Relaxed structures: MgRh4Ge6

One point defect at a time was put into MgRh4Ge6: Ge vacancy (site 2 of 2); Rh vacancy; N interstitial. The perfect cell has 33 atoms. Its lattice was held, and the atoms relaxed.

A neutral Ge vacancy (site 2 of 2) in MgRh4Ge6 (I-42m), 33-atom cell, relaxed in r2SCAN:
32
Lattice="0 6.4368 0 6.4368 0 0 3.2184 -3.2184 -13.5821" pbc="T T T"
Mg 3.231 -3.206 -13.549
Rh 7.613 -1.203 -12.857
Rh 5.234 1.177 -12.857
Ge 5.367 -1.07 -11.725
Ge 7.44 1.003 -11.692
Ge 8.559 -2.258 -10.915
Ge 4.179 2.123 -10.915
Rh 4.374 -2.063 -9.841
Rh 8.391 1.954 -9.748
Ge 3.222 -0.093 -8.953
Mg 6.375 -0.061 -9.015
Ge 6.344 3.222 -8.953
Rh 4.358 1.961 -8.351
Rh 8.397 4.358 -8.351
Ge 2.188 2.188 -7.186
Ge 7.506 -1.052 -6.404
Ge 5.385 1.07 -6.404
Rh 7.614 1.177 -5.252
Rh 5.391 -1.046 -5.102
Mg 3.395 3.395 -4.81
Ge 3.265 0.025 -4.578
Ge 6.462 3.265 -4.578
Rh 5.196 1.343 -3.794
Rh 1.343 5.196 -3.794
Ge 1.011 1.011 -2.689
Ge 5.494 5.494 -2.641
Ge 4.201 2.263 -1.864
Ge 2.263 4.201 -1.864
Rh 1.98 1.98 -0.725
Rh 4.474 4.474 -0.688
Ge 6.431 3.197 -0.003
Ge 3.197 6.431 -0.003

A neutral Ge vacancy (site 2 of 2) in MgRh4Ge6 (I-42m), 33-atom cell, relaxed in PBEsol:
32
Lattice="0 6.4103 0 6.4103 0 0 3.2052 -3.2052 -13.5527" pbc="T T T"
Mg 3.217 -3.194 -13.523
Rh 7.575 -1.185 -12.831
Rh 5.225 1.165 -12.831
Ge 5.334 -1.077 -11.699
Ge 7.428 1.018 -11.671
Ge 8.509 -2.23 -10.886
Ge 4.18 2.099 -10.886
Rh 4.349 -2.062 -9.815
Rh 8.364 1.954 -9.725
Mg 6.363 -0.047 -9.004
Ge 3.218 -0.088 -8.927
Ge 6.322 3.218 -8.927
Rh 4.329 1.977 -8.328
Rh 1.977 4.329 -8.328
Ge 2.157 2.157 -7.168
Ge 7.489 -1.065 -6.391
Ge 5.345 1.078 -6.391
Rh 7.567 1.156 -5.237
Rh 5.368 -1.042 -5.109
Mg 3.371 3.371 -4.797
Ge 3.25 0.03 -4.57
Ge 6.44 3.25 -4.57
Rh 5.182 1.325 -3.787
Rh 1.325 5.182 -3.787
Ge 1.02 1.02 -2.685
Ge 5.453 5.453 -2.645
Ge 4.197 2.239 -1.858
Ge 2.239 4.197 -1.858
Rh 1.98 1.98 -0.722
Rh 4.449 4.449 -0.689
Ge 6.406 3.187 -0.001
Ge 3.187 6.406 -0.001

A neutral Rh vacancy in MgRh4Ge6 (I-42m), 33-atom cell, relaxed in r2SCAN:
32
Lattice="0 6.4368 0 6.4368 0 0 3.2184 -3.2184 -13.5821" pbc="T T T"
Ge 9.639 -0.016 -13.535
Ge 6.421 3.202 -13.535
Mg 9.636 3.199 -13.529
Rh 7.574 -1.184 -12.823
Rh 5.253 1.138 -12.823
Ge 7.488 1.051 -11.727
Ge 5.248 -1.188 -11.56
Ge 8.728 -2.119 -10.908
Ge 4.318 2.291 -10.908
Rh 8.497 2.06 -9.816
Ge 3.34 -0.031 -9.167
Ge 6.406 3.34 -9.167
Mg 6.59 0.153 -9.049
Rh 2.036 -1.949 -8.354
Rh 4.488 2.036 -8.354
Ge 2.155 2.155 -7.297
Ge 4.201 4.201 -7.199
Ge 7.472 -1.041 -6.38
Ge 5.395 1.035 -6.38
Rh 5.205 -1.232 -5.279
Rh 7.643 1.207 -5.273
Ge 3.205 -0.01 -4.533
Mg 3.18 3.18 -4.54
Ge 6.427 3.205 -4.533
Rh 5.197 1.211 -3.798
Rh 1.211 5.197 -3.798
Ge 0.996 0.996 -2.673
Ge 5.415 5.415 -2.674
Ge 4.193 2.199 -1.833
Ge 2.199 4.193 -1.833
Rh 1.942 1.942 -0.699
Rh 4.448 4.448 -0.718

A neutral Rh vacancy in MgRh4Ge6 (I-42m), 33-atom cell, relaxed in PBEsol:
32
Lattice="0 6.4103 0 6.4103 0 0 3.2052 -3.2052 -13.5527" pbc="T T T"
Ge 9.584 -0.031 -13.492
Ge 6.379 3.174 -13.492
Mg 9.581 3.171 -13.502
Rh 7.511 -1.176 -12.792
Rh 5.234 1.101 -12.792
Ge 7.456 1.045 -11.685
Ge 5.207 -1.203 -11.5
Ge 8.67 -2.102 -10.881
Ge 4.308 2.26 -10.881
Rh 8.46 2.05 -9.79
Ge 3.374 -0.047 -9.19
Ge 6.363 3.374 -9.19
Mg 6.57 0.16 -8.988
Rh 2.064 -1.965 -8.342
Rh 4.445 2.064 -8.342
Ge 2.127 2.127 -7.283
Ge 4.261 4.261 -7.228
Ge 7.49 -1.07 -6.366
Ge 5.34 1.08 -6.366
Rh 5.222 -1.188 -5.263
Rh 7.591 1.181 -5.26
Mg 3.183 3.183 -4.568
Ge 3.195 -0.011 -4.521
Ge 6.399 3.195 -4.521
Rh 5.173 1.212 -3.788
Rh 1.212 5.173 -3.788
Ge 0.996 0.996 -2.665
Ge 5.385 5.385 -2.664
Ge 4.172 2.171 -1.825
Ge 2.171 4.172 -1.825
Rh 1.925 1.925 -0.683
Rh 4.415 4.415 -0.712

A neutral N interstitial in MgRh4Ge6 (I-42m), 33-atom cell, relaxed in r2SCAN:
34
Lattice="0 6.4368 0 6.4368 0 0 3.2184 -3.2184 -13.5821" pbc="T T T"
Mg 3.276 -3.161 -13.504
Rh 7.517 -1.11 -12.813
Rh 5.327 1.08 -12.813
Ge 5.325 -1.112 -11.656
Ge 7.562 1.126 -11.713
N 3.893 -2.544 -11.564
Ge 8.546 -2.189 -10.905
Ge 4.248 2.109 -10.905
Rh 8.446 2.009 -9.723
Rh 4.562 -1.875 -9.515
Mg 6.457 0.02 -8.986
Ge 3.182 0.035 -8.919
Ge 6.472 3.182 -8.919
Rh 4.426 2.051 -8.266
Rh 2.051 4.426 -8.266
Ge 2.21 2.21 -7.127
Ge 4.288 4.288 -7.097
Ge 7.496 -1.034 -6.318
Ge 5.403 1.059 -6.318
Rh 5.263 -1.173 -5.171
Rh 7.644 1.208 -5.217
Ge 3.235 0.023 -4.473
Mg 3.234 3.234 -4.5
Ge 6.46 3.235 -4.473
Rh 5.212 1.268 -3.762
Rh 1.268 5.212 -3.762
Ge 0.999 0.999 -2.661
Ge 5.483 5.483 -2.616
Ge 4.216 2.29 -1.837
Ge 2.29 4.216 -1.837
Rh 1.97 1.97 -0.769
Rh 4.516 4.516 -0.67
Ge 3.212 0.006 -0.009
Ge 0.006 3.212 -0.009

A neutral N interstitial in MgRh4Ge6 (I-42m), 33-atom cell, relaxed in PBEsol:
34
Lattice="0 6.4103 0 6.4103 0 0 3.2052 -3.2052 -13.5527" pbc="T T T"
Mg 3.253 -3.157 -13.479
Rh 7.492 -1.102 -12.791
Rh 5.308 1.082 -12.791
Ge 7.537 1.127 -11.687
Ge 5.314 -1.096 -11.632
N 3.879 -2.532 -11.538
Ge 8.5 -2.173 -10.873
Ge 4.237 2.089 -10.873
Rh 8.411 2 -9.696
Rh 4.539 -1.871 -9.511
Mg 6.435 0.025 -8.968
Ge 3.172 0.031 -8.904
Ge 6.441 3.172 -8.904
Rh 4.386 2.061 -8.252
Rh 2.061 4.386 -8.252
Ge 2.178 2.178 -7.109
Ge 4.289 4.289 -7.084
Ge 7.485 -1.054 -6.309
Ge 5.356 1.075 -6.309
Rh 5.257 -1.153 -5.161
Rh 7.594 1.184 -5.205
Ge 3.22 0.022 -4.464
Mg 3.222 3.222 -4.489
Ge 6.432 3.22 -4.464
Rh 5.195 1.256 -3.755
Rh 1.256 5.195 -3.755
Ge 1.009 1.009 -2.654
Ge 5.445 5.445 -2.614
Ge 4.218 2.262 -1.827
Ge 2.262 4.218 -1.827
Rh 1.976 1.976 -0.761
Rh 4.487 4.487 -0.668
Ge 3.198 0.008 0.001
Ge 0.008 3.198 0.001
